Relaxed crystal structures

Y2Re3Ru (R-3m), relaxed in r2SCAN:
{"group": "R-3m", "cell": {"a": 5.248, "c": 13.882}, "sites": [["Y", "6c", 0, 0, 0.3747], ["Ru", "3a", 0, 0, 0], ["Re", "9d", 0.5, 0, 0.5]]}

Y2Tc3Os (R-3m), relaxed in r2SCAN:
{"group": "R-3m", "cell": {"a": 5.241, "c": 13.788}, "sites": [["Y", "6c", 0, 0, 0.3747], ["Os", "3a", 0, 0, 0], ["Tc", "9d", 0.5, 0, 0.5]]}

Y2RuAl3 (R-3m), relaxed in r2SCAN:
{"group": "R-3m", "cell": {"a": 5.47, "c": 13.276}, "sites": [["Y", "6c", 0, 0, 0.3733], ["Ru", "3a", 0, 0, 0], ["Al", "9d", 0.5, 0, 0.5]]}

Y2RuZn3 (R-3m), relaxed in r2SCAN:
{"group": "R-3m", "cell": {"a": 5.302, "c": 13.406}, "sites": [["Y", "6c", 0, 0, 0.3728], ["Ru", "3a", 0, 0, 0], ["Zn", "9d", 0.5, 0, 0.5]]}

Y2RuGa3 (R-3m), relaxed in r2SCAN:
{"group": "R-3m", "cell": {"a": 5.426, "c": 13.075}, "sites": [["Y", "6c", 0, 0, 0.3735], ["Ru", "3a", 0, 0, 0], ["Ga", "9d", 0.5, 0, 0.5]]}

Y2RuGa3 (Cmcm), relaxed in r2SCAN:
{"group": "Cmcm", "cell": {"a": 5.427, "b": 9.282, "c": 8.85}, "sites": [["Y", "8f", 0, 0.3306, 0.0656], ["Ru", "4c", 0, 0.8372, 0.25], ["Ga", "4a", 0, 0, 0], ["Ga", "8g", 0.2597, 0.0889, 0.25]]}

Y2Re3Ru (Cmcm), relaxed in r2SCAN:
{"group": "Cmcm", "cell": {"a": 5.209, "b": 9.718, "c": 8.701}, "sites": [["Y", "8f", 0, 0.335, 0.0647], ["Ru", "4c", 0, 0.8256, 0.25], ["Re", "4a", 0, 0, 0], ["Re", "8g", 0.2557, 0.0832, 0.25]]}

Y2Mn3Ru (R-3m), relaxed in r2SCAN:
{"group": "R-3m", "cell": {"a": 5.368, "c": 13.501}, "sites": [["Y", "6c", 0, 0, 0.3735], ["Ru", "3a", 0, 0, 0], ["Mn", "9d", 0.5, 0, 0.5]]}

Y2RuZn3 (Cmcm), relaxed in r2SCAN:
{"group": "Cmcm", "cell": {"a": 5.284, "b": 9.482, "c": 8.686}, "sites": [["Y", "8f", 0, 0.3295, 0.0633], ["Ru", "4c", 0, 0.8288, 0.25], ["Zn", "4a", 0, 0, 0], ["Zn", "8g", 0.2524, 0.0807, 0.25]]}

Y2RuZn3 (P63/mmc), relaxed in r2SCAN:
{"group": "P6_3/mmc", "cell": {"a": 5.272, "c": 9.05}, "sites": [["Y", "4f", "1/3", "2/3", 0.0544], ["Ru", "2a", 0, 0, 0], ["Zn", "6h", 0.8366, 0.6732, 0.25]]}

Y2RuZn3 (P21/m), relaxed in r2SCAN:
{"group": "P2_1/m", "cell": {"a": 6.983, "b": 4.414, "c": 7.477, "beta": 87.05}, "sites": [["Y", "2e", 0.0085, 0.25, 0.6879], ["Y", "2e", 0.5112, 0.25, 0.7847], ["Ru", "2e", 0.3194, 0.25, 0.4236], ["Zn", "2e", 0.816, 0.25, 0.0748], ["Zn", "2e", 0.1985, 0.25, 0.0991], ["Zn", "2e", 0.6984, 0.25, 0.4069]]}
